Relaxed structures from a DFT study of these cases:
- (cyclopentadienyl)tris(dimethylamido)hafnium adsorbed on a full inhibitor layer of CF3COOH (bound by CF3COOH + NH2* → C2O2F3* + NH3; 3.4 per nm²) on amorphous Si3N4 with 4.3 NH2 and 4.3 NH per nm²
- the reaction N-H* + HfCp(NMe2)3 → N-Hf(C5H5)(NMe2)2* + HNMe2 (HfCp(NMe2)3 = (cyclopentadienyl)tris(dimethylamido)hafnium) at a full inhibitor layer of CF3COOH (bound by CF3COOH + NH2* → C2O2F3* + NH3; 3.4 per nm²) on amorphous Si3N4 with 4.3 NH2 and 4.3 NH per nm²
- the reaction [C2F3O2]* + HfCp(NMe2)3 → NMe2* + [C2F3O2]Hf(C5H5)(NMe2)2 (HfCp(NMe2)3 = (cyclopentadienyl)tris(dimethylamido)hafnium) at a full inhibitor layer of CF3COOH (bound by CF3COOH + NH2* → C2O2F3* + NH3; 3.4 per nm²) on amorphous Si3N4 with 4.3 NH2 and 4.3 NH per nm²
- (cyclopentadienyl)tris(dimethylamido)hafnium adsorbed on a full inhibitor layer of CF3COOH (bound by CF3COOH + NH2* → C2O2F3* + NH3; 3.4 per nm²), less one molecule per cell, on amorphous Si3N4 with 4.3 NH2 and 4.3 NH per nm²
- the reaction N-H* + HfCp(NMe2)3 → N-Hf(C5H5)(NMe2)2* + HNMe2 (HfCp(NMe2)3 = (cyclopentadienyl)tris(dimethylamido)hafnium) at a full inhibitor layer of CF3COOH (bound by CF3COOH + NH2* → C2O2F3* + NH3; 3.4 per nm²), less one molecule per cell, on amorphous Si3N4 with 4.3 NH2 and 4.3 NH per nm²
- the reaction [C2F3O2]* + HfCp(NMe2)3 → NMe2* + [C2F3O2]Hf(C5H5)(NMe2)2 (HfCp(NMe2)3 = (cyclopentadienyl)tris(dimethylamido)hafnium) at a full inhibitor layer of CF3COOH (bound by CF3COOH + NH2* → C2O2F3* + NH3; 3.4 per nm²), less one molecule per cell, on amorphous Si3N4 with 4.3 NH2 and 4.3 NH per nm²

They can include metastable forms and reference structures, such as a clean host or a free molecule. Learned potentials proposed many of the starting structures, and made any amorphous part.

A slab (C17F9H45HfN46O6Si31), relaxed in r2SCAN+rVV10 with the first 39 atoms held:
155
Lattice="10.7284 0 0 0.5929 10.8538 0 0 0 30" pbc="T T F"
H 2.188 4.547 6
H 5.754 2.33 6.18
H 10.494 4.261 6.169
H 3.997 7.335 6.398
H 6.981 8.052 6.417
H 3.483 2.948 6.589
H 6.258 10.457 6.727
H 5.228 4.859 6.786
Si 1.007 4.577 6.898
H 1.956 8.568 7.009
H 10.335 1.802 7.178
N 3.734 6.919 7.282
Si 5.192 1.868 7.478
N 3.711 2.662 7.536
N 8.811 6.255 7.483
H 2.967 10.382 7.474
N 5.474 0.144 7.553
H 8.732 0.884 7.606
H 11.187 8.916 7.608
N 0.959 6.191 7.706
Si 7.428 7.49 7.714
N 8.138 0.096 7.828
Si 4.791 5.75 7.882
Si 2.231 7.385 7.867
N 10.335 8.554 8.019
N 1.193 3.546 8.275
Si 10.277 6.88 8.401
N 3.258 10.443 8.433
Si 10.619 2.415 8.501
N 6.178 6.616 8.522
Si 6.697 0.455 8.707
N 6.376 2.136 8.839
Si 2.889 3.427 8.774
Si 9.291 9.658 8.783
Si 8.696 4.95 8.914
N 7.897 8.588 8.904
N 9.094 3.269 8.985
N 3.942 4.813 9.137
N 2.371 7.853 9.543
Si 2.258 0.794 9.615
N 0.535 1.136 9.566
Si 3.483 9.263 9.637
Si 7.5 3.029 9.845
N 9.806 5.957 9.786
N 7.271 4.74 9.883
N 3.082 2.255 9.986
N 4.977 8.641 10.04
Si 6.638 8.917 10.036
Si 6.418 6.193 10.211
N 7.098 10.529 10.344
N 9.639 10.509 10.324
Si 3.931 5.094 10.827
N 3.417 10.563 10.813
Si 10.521 0.254 10.901
Si 1.952 7.079 11.108
N 7.054 7.578 11.071
N 5.009 6.292 11.24
N 2.296 5.347 11.273
Si 10.031 5.749 11.447
N 7.805 2.471 11.464
Si 8.411 10.344 11.522
Si 3.686 2.442 11.598
N 4.657 3.786 11.573
Si 4.684 7.936 11.644
N 0.955 9.673 11.625
N 10.519 4.115 11.833
N 11.097 7.057 11.76
N 4.749 1.26 12.229
N 3.021 7.989 12.157
N 10.499 1.352 12.278
Si 9.426 2.761 12.306
Si 1.447 4.218 12.285
Si 4.386 10.702 12.261
N 8.938 8.856 12.392
N 2.22 2.693 12.529
H 5.065 4.012 12.481
N 8.701 5.994 12.492
Si 7.936 7.487 12.486
Si 10.624 8.573 12.453
Si 6.459 1.789 12.568
N 5.275 9.263 12.623
N 7.392 0.402 12.892
Si 2.126 9.355 12.864
Si 1.301 1.379 13.167
H 8.649 5.366 13.286
N 2.94 10.825 13.317
H 5.475 9.119 13.605
N 6.18 2.918 13.804
H 7.948 10.749 13.77
N 9.055 3.184 13.937
O 1.378 4.859 13.885
O 6.947 7.451 13.884
N 0.845 8.809 13.893
H 6.945 3.441 14.204
O 3.609 5.1 14.154
H 5.406 2.785 14.439
H 9.82 3.638 14.423
H 8.714 2.431 14.528
C 2.482 5.11 14.565
H 0.927 8.151 14.654
O 0.85 1.722 14.773
C 7.292 6.904 15.038
O 8.389 6.555 15.382
H 8.752 9.002 15.443
F 4.971 7.297 15.543
O 2.896 2.279 15.576
C 1.744 1.975 15.717
C 8.335 9.94 15.773
H 6.137 9.558 15.932
H 9.572 0.322 15.981
C 2.163 5.488 16.03
C 6.084 6.69 15.98
C 6.972 10.238 16.026
C 8.501 0.24 16.076
F 5.855 5.377 16.075
F 1.944 6.819 16.101
C 6.299 0.725 16.478
C 7.608 1.252 16.512
F 1.063 4.868 16.48
H 5.395 1.244 16.765
H 7.885 2.243 16.843
F 3.171 5.195 16.836
C 1.121 1.783 17.119
H 10.259 7.382 17.066
F 10.635 2.339 17.208
F 6.355 7.159 17.198
H 10.768 9.075 17.241
F 0.993 0.463 17.353
C 10.396 8.202 17.785
H 4.918 10.092 17.751
F 1.898 2.303 18.06
Hf 8.199 10.273 18.281
H 0.462 7.897 18.484
N 9.162 8.498 18.487
H 8.581 6.469 18.557
C 5.025 9.983 18.83
H 4.56 9.028 19.116
C 8.705 7.335 19.222
N 6.412 10.034 19.236
H 4.436 10.781 19.309
H 7.223 2.134 19.386
N 8.672 0.613 19.547
H 8.894 2.725 19.484
H 7.744 7.532 19.699
C 8.2 1.949 19.845
H 10.707 1.059 19.931
H 9.426 7.05 20.002
H 10.872 10.19 19.963
C 9.924 0.337 20.213
C 6.505 9.911 20.685
H 8.08 2.099 20.929
H 6.075 8.96 21.032
H 7.546 9.949 21.017
H 5.961 10.722 21.192
H 9.818 0.398 21.308

A slab (C17F9H45HfN46O6Si31), relaxed in r2SCAN+rVV10 with the first 39 atoms held:
155
Lattice="10.7284 0 0 0.5929 10.8538 0 0 0 30" pbc="T T F"
H 2.188 4.547 6
H 5.754 2.33 6.18
H 10.494 4.261 6.169
H 3.997 7.335 6.398
H 6.981 8.052 6.417
H 3.483 2.948 6.589
H 6.258 10.457 6.727
H 5.228 4.859 6.786
Si 1.007 4.577 6.898
H 1.956 8.568 7.009
H 10.335 1.802 7.178
N 3.734 6.919 7.282
Si 5.192 1.868 7.478
N 3.711 2.662 7.536
N 8.811 6.255 7.483
H 2.967 10.382 7.474
N 5.474 0.144 7.553
H 8.732 0.884 7.606
H 11.187 8.916 7.608
N 0.959 6.191 7.706
Si 7.428 7.49 7.714
N 8.138 0.096 7.828
Si 4.791 5.75 7.882
Si 2.231 7.385 7.867
N 10.335 8.554 8.019
N 1.193 3.546 8.275
Si 10.277 6.88 8.401
N 3.258 10.443 8.433
Si 10.619 2.415 8.501
N 6.178 6.616 8.522
Si 6.697 0.455 8.707
N 6.376 2.136 8.839
Si 2.889 3.427 8.774
Si 9.291 9.658 8.783
Si 8.696 4.95 8.914
N 7.897 8.588 8.904
N 9.094 3.269 8.985
N 3.942 4.813 9.137
N 2.371 7.853 9.543
Si 2.258 0.794 9.614
N 0.535 1.135 9.565
Si 3.483 9.263 9.637
Si 7.5 3.029 9.845
N 9.806 5.957 9.786
N 7.271 4.739 9.882
N 3.081 2.255 9.986
N 4.977 8.641 10.04
Si 6.638 8.916 10.035
Si 6.418 6.192 10.211
N 7.098 10.528 10.343
N 9.638 10.508 10.324
Si 3.93 5.094 10.827
N 3.417 10.563 10.813
Si 10.52 0.254 10.9
Si 1.952 7.08 11.108
N 7.055 7.578 11.07
N 5.009 6.292 11.24
N 2.296 5.348 11.274
Si 10.031 5.749 11.446
N 7.805 2.473 11.463
Si 8.409 10.343 11.522
Si 3.686 2.442 11.598
N 4.656 3.787 11.574
Si 4.684 7.937 11.644
N 0.955 9.673 11.623
N 10.52 4.116 11.835
N 11.097 7.058 11.76
N 4.75 1.261 12.229
N 3.021 7.99 12.157
N 10.5 1.352 12.275
Si 9.427 2.761 12.305
Si 1.448 4.219 12.287
Si 4.387 10.703 12.261
N 8.936 8.856 12.393
N 2.221 2.694 12.531
H 5.066 4.012 12.481
N 8.699 5.992 12.488
Si 7.934 7.485 12.486
Si 10.623 8.574 12.452
Si 6.46 1.791 12.568
N 5.276 9.263 12.621
N 7.391 0.403 12.891
Si 2.125 9.356 12.863
Si 1.301 1.379 13.166
H 8.662 5.375 13.291
N 2.941 10.826 13.317
H 5.481 9.12 13.603
N 6.183 2.923 13.802
H 7.954 10.754 13.771
N 9.057 3.178 13.938
O 1.38 4.861 13.886
O 6.944 7.44 13.884
N 0.844 8.813 13.892
H 6.954 3.44 14.2
O 3.611 5.114 14.151
H 5.417 2.785 14.445
H 9.822 3.635 14.422
H 8.724 2.421 14.528
C 2.484 5.12 14.563
H 0.924 8.16 14.658
O 0.842 1.72 14.768
C 7.287 6.874 15.029
O 8.382 6.51 15.364
H 8.741 9.004 15.405
O 2.876 2.294 15.59
F 4.975 7.284 15.558
C 1.724 1.983 15.721
C 8.313 9.933 15.748
H 6.119 9.527 15.908
H 9.537 0.334 15.962
C 2.169 5.505 16.027
C 6.086 6.663 15.979
C 6.949 10.211 16.012
C 8.467 0.237 16.062
F 5.846 5.352 16.07
F 1.987 6.842 16.096
C 6.262 0.689 16.488
C 7.565 1.231 16.521
F 1.051 4.916 16.474
H 5.353 1.19 16.789
F 3.167 5.185 16.837
H 7.834 2.22 16.865
H 10.294 7.393 16.966
C 1.084 1.797 17.115
H 10.785 9.092 17.137
F 10.6 2.363 17.188
F 6.375 7.121 17.199
F 0.942 0.478 17.348
C 10.44 8.211 17.686
H 4.933 9.906 17.753
F 1.852 2.312 18.065
Hf 8.189 10.227 18.263
H 0.526 7.91 18.362
N 9.222 8.486 18.423
H 8.643 6.455 18.493
C 5.042 9.807 18.832
H 4.62 8.833 19.12
C 8.806 7.31 19.164
N 6.425 9.922 19.241
H 4.417 10.578 19.309
H 7.075 2.009 19.437
N 8.62 0.582 19.544
H 8.705 2.706 19.552
H 7.876 7.497 19.702
H 10.624 1.153 19.92
C 8.064 1.874 19.887
H 9.574 7.012 19.893
H 10.909 10.259 19.895
C 9.897 0.37 20.185
C 6.519 9.808 20.691
H 7.939 1.979 20.976
H 6.136 8.839 21.041
H 7.555 9.901 21.025
H 5.933 10.592 21.193
H 9.803 0.384 21.283

A slab (C6F9H22N43O6Si31), relaxed in r2SCAN+rVV10 with the first 39 atoms held:
117
Lattice="10.7284 0 0 0.5929 10.8538 0 0 0 25" pbc="T T F"
H 2.188 4.547 6
H 5.754 2.33 6.18
H 10.494 4.261 6.169
H 3.997 7.335 6.398
H 6.981 8.052 6.418
H 3.483 2.948 6.589
H 6.258 10.457 6.727
H 5.228 4.859 6.786
Si 1.007 4.577 6.898
H 1.956 8.568 7.009
H 10.335 1.802 7.179
N 3.734 6.919 7.282
Si 5.192 1.868 7.478
N 3.711 2.662 7.536
N 8.811 6.255 7.483
H 2.967 10.382 7.474
N 5.474 0.144 7.553
H 8.732 0.884 7.606
H 11.187 8.916 7.608
N 0.959 6.191 7.706
Si 7.428 7.49 7.714
N 8.138 0.096 7.828
Si 4.791 5.75 7.882
Si 2.231 7.385 7.867
N 10.335 8.554 8.019
N 1.193 3.546 8.275
Si 10.277 6.88 8.401
N 3.258 10.443 8.433
Si 10.619 2.415 8.501
N 6.178 6.616 8.522
Si 6.697 0.455 8.707
N 6.376 2.136 8.839
Si 2.889 3.427 8.774
Si 9.291 9.658 8.783
Si 8.696 4.95 8.914
N 7.897 8.588 8.904
N 9.094 3.269 8.985
N 3.942 4.813 9.137
N 2.371 7.853 9.543
Si 2.261 0.797 9.611
N 0.539 1.137 9.557
Si 3.481 9.263 9.636
Si 7.497 3.026 9.85
N 9.801 5.958 9.791
N 7.274 4.74 9.893
N 3.083 2.259 9.989
N 4.977 8.642 10.032
Si 6.639 8.918 10.035
Si 6.418 6.195 10.212
N 7.098 10.53 10.342
N 9.64 10.521 10.316
Si 3.931 5.095 10.826
N 3.415 10.565 10.808
Si 10.524 0.259 10.891
Si 1.953 7.08 11.105
N 7.051 7.579 11.074
N 5.009 6.293 11.243
N 2.298 5.349 11.272
N 7.795 2.463 11.471
Si 10.029 5.756 11.459
Si 8.415 10.348 11.513
Si 3.685 2.444 11.603
N 4.658 3.791 11.588
Si 4.684 7.943 11.636
N 0.961 9.676 11.606
N 10.522 4.121 11.84
N 11.099 7.063 11.751
N 4.748 1.258 12.226
N 3.022 7.993 12.152
N 10.498 1.356 12.26
Si 9.426 2.762 12.306
Si 1.451 4.225 12.293
Si 4.379 10.706 12.254
Si 10.629 8.58 12.437
N 8.945 8.862 12.369
N 2.222 2.699 12.538
H 5.027 4.042 12.502
N 8.733 6.029 12.543
Si 7.936 7.501 12.492
Si 6.455 1.783 12.585
N 5.269 9.272 12.613
N 7.394 0.391 12.9
Si 2.126 9.363 12.854
Si 1.293 1.382 13.165
H 8.514 5.318 13.236
N 2.937 10.833 13.311
H 5.443 9.129 13.6
H 7.923 10.703 13.75
N 6.179 2.821 13.89
N 9.037 3.213 13.913
O 1.406 4.878 13.888
O 7.018 7.618 13.919
N 0.844 8.819 13.875
H 6.811 3.538 14.208
O 3.633 5.176 14.177
H 5.312 2.79 14.404
H 9.792 3.652 14.424
H 8.594 2.532 14.516
C 2.498 5.161 14.573
O 0.78 1.721 14.739
H 0.923 8.185 14.655
O 7.051 5.58 14.918
C 6.745 6.736 14.869
F 4.758 7.864 15.497
C 1.585 2.049 15.738
O 2.735 2.382 15.671
C 2.155 5.552 16.03
C 5.938 7.43 15.991
F 1.905 6.881 16.081
F 6.602 8.504 16.445
F 1.06 4.923 16.475
F 3.162 5.292 16.845
F 10.346 2.511 17.004
F 5.704 6.612 16.998
C 0.826 1.931 17.08
F 0.644 0.634 17.371
F 1.509 2.496 18.065

A slab (C6F9H22N43O6Si31), relaxed in r2SCAN+rVV10 with the first 39 atoms held:
117
Lattice="10.7284 0 0 0.5929 10.8538 0 0 0 25" pbc="T T F"
H 2.188 4.547 6
H 5.754 2.33 6.18
H 10.494 4.261 6.169
H 3.997 7.335 6.398
H 6.981 8.052 6.418
H 3.483 2.948 6.589
H 6.258 10.457 6.727
H 5.228 4.859 6.786
Si 1.007 4.577 6.898
H 1.956 8.568 7.009
H 10.335 1.802 7.179
N 3.734 6.919 7.282
Si 5.192 1.868 7.478
N 3.711 2.662 7.536
N 8.811 6.255 7.483
H 2.967 10.382 7.474
N 5.474 0.144 7.553
H 8.732 0.884 7.606
H 11.187 8.916 7.608
N 0.959 6.191 7.706
Si 7.428 7.49 7.714
N 8.138 0.096 7.828
Si 4.791 5.75 7.882
Si 2.231 7.385 7.867
N 10.335 8.554 8.019
N 1.193 3.546 8.275
Si 10.277 6.88 8.401
N 3.258 10.443 8.433
Si 10.619 2.415 8.501
N 6.178 6.616 8.522
Si 6.697 0.455 8.707
N 6.376 2.136 8.839
Si 2.889 3.427 8.774
Si 9.291 9.658 8.783
Si 8.696 4.95 8.914
N 7.897 8.588 8.904
N 9.094 3.269 8.985
N 3.942 4.813 9.137
N 2.371 7.853 9.543
Si 2.261 0.796 9.612
N 0.54 1.137 9.559
Si 3.481 9.264 9.638
Si 7.497 3.028 9.848
N 9.804 5.958 9.788
N 7.271 4.739 9.886
N 3.086 2.257 9.987
N 4.977 8.643 10.038
Si 6.638 8.917 10.035
Si 6.417 6.193 10.212
N 7.098 10.529 10.343
N 9.641 10.525 10.314
Si 3.929 5.095 10.826
N 3.418 10.566 10.81
Si 10.525 0.258 10.893
Si 1.951 7.081 11.108
N 7.05 7.579 11.071
N 5.007 6.293 11.24
N 2.296 5.349 11.273
N 7.797 2.466 11.471
Si 10.031 5.753 11.453
Si 8.417 10.348 11.511
Si 3.685 2.444 11.601
N 4.659 3.789 11.583
Si 4.68 7.94 11.643
N 0.962 9.674 11.607
N 10.522 4.121 11.844
N 11.097 7.061 11.759
N 4.749 1.259 12.227
N 3.019 7.992 12.156
N 10.496 1.356 12.266
Si 9.426 2.763 12.304
Si 1.453 4.224 12.296
Si 4.38 10.704 12.259
Si 10.628 8.581 12.445
N 8.946 8.866 12.365
N 2.222 2.697 12.535
H 5.031 4.043 12.495
N 8.7 6.003 12.499
Si 7.943 7.499 12.478
Si 6.454 1.784 12.578
N 5.268 9.266 12.624
N 7.397 0.396 12.9
Si 2.124 9.363 12.86
Si 1.295 1.382 13.166
H 8.62 5.364 13.282
N 2.938 10.833 13.314
H 5.429 9.116 13.613
H 7.914 10.706 13.747
N 6.183 2.846 13.868
N 9.045 3.205 13.931
O 1.406 4.869 13.893
O 7.008 7.548 13.903
N 0.84 8.83 13.879
H 6.889 3.47 14.222
O 3.638 5.132 14.155
H 5.339 2.808 14.419
H 9.824 3.633 14.417
H 8.685 2.467 14.526
C 2.511 5.137 14.568
O 0.789 1.724 14.742
H 0.882 8.222 14.682
C 7.586 7.579 15.098
O 8.745 7.403 15.345
C 1.613 2.026 15.737
O 2.766 2.343 15.658
F 6.066 9.183 15.899
C 2.197 5.53 16.029
F 1.966 6.86 16.083
F 5.498 7.099 16.14
C 6.535 7.939 16.17
F 1.104 4.91 16.494
F 3.217 5.256 16.826
F 10.399 2.491 17.039
C 0.872 1.892 17.087
F 0.675 0.593 17.355
F 7.058 7.945 17.382
F 1.576 2.428 18.073

A slab (C17F9H45HfN46O6Si31), relaxed in r2SCAN+rVV10 with the first 39 atoms held:
155
Lattice="10.7284 0 0 0.5929 10.8538 0 0 0 30" pbc="T T F"
H 2.188 4.547 6
H 5.754 2.33 6.18
H 10.494 4.261 6.169
H 3.997 7.335 6.398
H 6.981 8.052 6.417
H 3.483 2.948 6.589
H 6.258 10.457 6.727
H 5.228 4.859 6.786
Si 1.007 4.577 6.898
H 1.956 8.568 7.009
H 10.335 1.802 7.178
N 3.734 6.919 7.282
Si 5.192 1.868 7.478
N 3.711 2.662 7.536
N 8.811 6.255 7.483
H 2.967 10.382 7.474
N 5.474 0.144 7.553
H 8.732 0.884 7.606
H 11.187 8.916 7.608
N 0.959 6.191 7.706
Si 7.428 7.49 7.714
N 8.138 0.096 7.828
Si 4.791 5.75 7.882
Si 2.231 7.385 7.867
N 10.335 8.554 8.019
N 1.193 3.546 8.275
Si 10.277 6.88 8.401
N 3.258 10.443 8.433
Si 10.619 2.415 8.501
N 6.178 6.616 8.522
Si 6.697 0.455 8.707
N 6.376 2.136 8.839
Si 2.889 3.427 8.774
Si 9.291 9.658 8.783
Si 8.696 4.95 8.914
N 7.897 8.588 8.904
N 9.094 3.269 8.985
N 3.942 4.813 9.137
N 2.371 7.853 9.543
Si 2.278 0.806 9.614
N 0.557 1.147 9.552
Si 3.482 9.265 9.635
N 9.794 5.972 9.785
Si 7.487 3.025 9.879
N 7.271 4.74 9.891
N 3.09 2.28 10.019
N 4.976 8.637 10.025
Si 6.634 8.914 10.025
Si 6.418 6.193 10.21
N 7.087 10.527 10.326
N 9.64 10.554 10.29
Si 3.93 5.091 10.829
N 3.444 10.574 10.803
Si 10.527 0.272 10.872
Si 1.961 7.079 11.101
N 7.04 7.579 11.068
N 5.006 6.29 11.236
N 2.304 5.345 11.292
Si 10.039 5.757 11.443
N 7.764 2.506 11.532
N 0.981 9.677 11.546
Si 8.411 10.361 11.47
Si 4.69 7.941 11.629
Si 3.687 2.442 11.65
N 4.641 3.811 11.673
N 10.524 4.102 11.749
N 11.111 7.065 11.745
N 3.026 7.998 12.141
N 10.487 1.363 12.246
N 4.762 1.27 12.273
Si 9.415 2.789 12.294
Si 1.422 4.21 12.271
N 8.962 8.869 12.301
Si 4.4 10.715 12.251
Si 10.636 8.598 12.393
N 8.742 6.03 12.524
Si 7.962 7.512 12.459
N 2.213 2.702 12.594
H 4.913 4.128 12.598
N 5.264 9.266 12.617
Si 6.485 1.782 12.773
Si 2.135 9.379 12.814
N 7.406 0.351 12.869
Si 1.267 1.36 13.165
H 8.609 5.308 13.233
N 2.943 10.84 13.292
H 5.374 9.083 13.607
H 8.048 10.618 13.682
O 1.184 4.9 13.833
O 6.976 7.556 13.829
N 0.833 8.895 13.825
N 9.073 3.321 13.878
H 6.405 3.554 14.216
N 6.352 2.54 14.307
H 8.34 2.854 14.407
O 3.25 5.608 14.395
H 9.856 3.576 14.465
C 2.062 5.521 14.575
H 6.283 10.674 14.553
O 0.733 1.687 14.706
H 0.805 8.429 14.713
H 3.722 2.055 15.021
C 7.357 7.571 15.098
H 8.317 0.182 15.24
H 4.771 4.099 15.368
O 8.45 7.75 15.544
C 6.715 10.63 15.538
H 2.553 3.264 15.585
F 5.891 5.873 15.619
F 10.855 6.539 15.554
F 5.029 7.858 15.627
H 7.827 4.519 15.832
C 1.369 6.134 15.822
C 3.437 2.691 15.863
C 6.134 7.168 15.937
C 8.075 10.829 15.893
C 0.617 1.634 16.006
N 4.562 3.572 16.21
F 2.527 10.492 16.199
F 2.067 7.185 16.275
F 11.101 10.296 16.376
C 0.822 0.237 16.647
Hf 6.192 1.999 16.673
H 3.191 2.084 16.736
O 0.345 2.576 16.694
H 9.367 4.255 16.653
C 5.978 10.438 16.729
C 8.282 4.301 16.798
F 1.292 5.227 16.804
H 3.686 5.389 16.85
H 4.919 10.245 16.782
F 6.344 7.249 17.24
C 4.194 4.528 17.275
C 8.171 10.716 17.294
N 7.77 3.06 17.356
H 8.077 5.148 17.47
H 5.087 4.869 17.788
C 6.887 10.487 17.809
H 9.077 10.819 17.869
F 0.922 0.355 17.97
H 3.545 4.034 17.991
H 3.813 0.602 18.401
H 9.524 2.42 18.36
N 5.236 2.17 18.564
C 8.496 2.724 18.576
H 6.633 10.392 18.852
C 4.134 1.387 19.084
H 7.99 1.929 19.121
H 8.547 3.596 19.242
H 3.249 2.015 19.289
H 6.331 3.842 19.251
C 5.572 3.14 19.589
H 4.695 3.724 19.912
H 4.39 0.906 20.044
H 5.953 2.64 20.495

A slab (C15F9H38HfN45O6Si31), relaxed in r2SCAN+rVV10 with the first 39 atoms held:
145
Lattice="10.7284 0 0 0.5929 10.8538 0 0 0 30" pbc="T T F"
H 2.188 4.547 6
H 5.754 2.33 6.18
H 10.494 4.261 6.169
H 3.997 7.335 6.398
H 6.981 8.052 6.417
H 3.483 2.948 6.589
H 6.258 10.457 6.727
H 5.228 4.859 6.786
Si 1.007 4.577 6.898
H 1.956 8.568 7.009
H 10.335 1.802 7.178
N 3.734 6.919 7.282
Si 5.192 1.868 7.478
N 3.711 2.662 7.536
N 8.811 6.255 7.483
H 2.967 10.382 7.474
N 5.474 0.144 7.553
H 8.732 0.884 7.606
H 11.187 8.916 7.608
N 0.959 6.191 7.706
Si 7.428 7.49 7.714
N 8.138 0.096 7.828
Si 4.791 5.75 7.882
Si 2.231 7.385 7.867
N 10.335 8.554 8.019
N 1.193 3.546 8.275
Si 10.277 6.88 8.401
N 3.258 10.443 8.433
Si 10.619 2.415 8.501
N 6.178 6.616 8.522
Si 6.697 0.455 8.707
N 6.376 2.136 8.839
Si 2.889 3.427 8.774
Si 9.291 9.658 8.783
Si 8.696 4.95 8.914
N 7.897 8.588 8.904
N 9.094 3.269 8.985
N 3.942 4.813 9.137
N 2.371 7.853 9.543
Si 2.267 0.803 9.614
N 0.545 1.144 9.563
Si 3.482 9.264 9.634
N 9.796 5.969 9.785
Si 7.492 3.025 9.864
N 7.27 4.738 9.888
N 3.084 2.276 10.01
N 4.979 8.643 10.032
Si 6.64 8.911 10.032
Si 6.42 6.193 10.21
N 7.094 10.524 10.339
N 9.64 10.531 10.31
Si 3.927 5.098 10.823
N 3.428 10.569 10.802
Si 10.524 0.269 10.894
Si 1.956 7.081 11.106
N 7.051 7.574 11.07
N 5.005 6.295 11.232
N 2.303 5.35 11.286
Si 10.039 5.75 11.443
N 7.77 2.48 11.5
Si 8.414 10.34 11.497
Si 3.682 2.451 11.632
Si 4.685 7.943 11.632
N 0.965 9.675 11.582
N 4.648 3.814 11.658
N 10.536 4.097 11.748
N 11.104 7.064 11.75
N 3.023 7.998 12.148
N 4.757 1.265 12.22
Si 4.391 10.71 12.244
N 10.498 1.364 12.274
Si 9.419 2.786 12.295
Si 1.43 4.217 12.279
Si 10.627 8.585 12.426
N 8.943 8.854 12.359
N 8.736 6.008 12.518
Si 7.943 7.482 12.483
N 2.227 2.708 12.585
H 4.89 4.172 12.576
N 5.264 9.267 12.626
Si 6.464 1.759 12.673
Si 2.13 9.373 12.833
N 7.408 0.363 12.889
Si 1.29 1.377 13.184
H 8.645 5.294 13.245
N 2.945 10.838 13.293
H 5.292 9.065 13.619
H 7.977 10.653 13.721
O 1.231 4.905 13.842
O 6.908 7.465 13.833
N 9.023 3.32 13.855
N 0.838 8.872 13.857
N 6.298 2.561 14.181
H 8.106 3.093 14.229
H 5.587 3.291 14.186
O 3.369 5.454 14.32
H 9.727 3.416 14.573
C 2.194 5.411 14.575
O 0.86 1.796 14.737
H 0.845 8.328 14.704
H 6.296 10.294 14.888
C 7.291 7.458 15.103
H 8.948 10.552 15.427
H 3.692 1.733 15.481
O 8.41 7.518 15.521
F 5.032 8.096 15.605
H 2.909 3.292 15.681
H 7.677 4.684 15.722
F 0.432 6.548 15.741
C 6.739 10.549 15.839
C 0.396 1.533 15.937
C 1.618 5.948 15.912
F 5.607 6.041 15.953
C 6.045 7.303 16.013
F 2.515 10.503 16.091
C 8.124 10.708 16.109
C 3.476 2.521 16.212
Hf 6.408 2.134 16.284
O 10.398 2.268 16.546
F 2.454 6.827 16.466
F 11.152 10.17 16.547
C 0.832 0.205 16.62
H 9.21 4.576 16.599
C 8.118 4.555 16.714
N 4.687 3.048 16.799
F 1.43 4.935 16.771
H 2.813 2.095 16.982
C 6.022 10.825 17.025
H 4.95 10.781 17.143
N 7.677 3.313 17.328
H 7.834 5.42 17.326
F 6.327 7.599 17.274
C 7.662 0.232 17.46
H 3.869 4.857 17.517
F 1.073 0.437 17.916
C 4.417 3.979 17.875
C 6.37 0.313 18.025
H 8.593 0.451 17.958
H 5.353 4.321 18.315
H 9.352 3.157 18.604
C 8.257 3.201 18.652
H 3.808 3.511 18.664
H 6.132 0.593 19.04
H 7.895 2.316 19.172
H 7.986 4.077 19.259
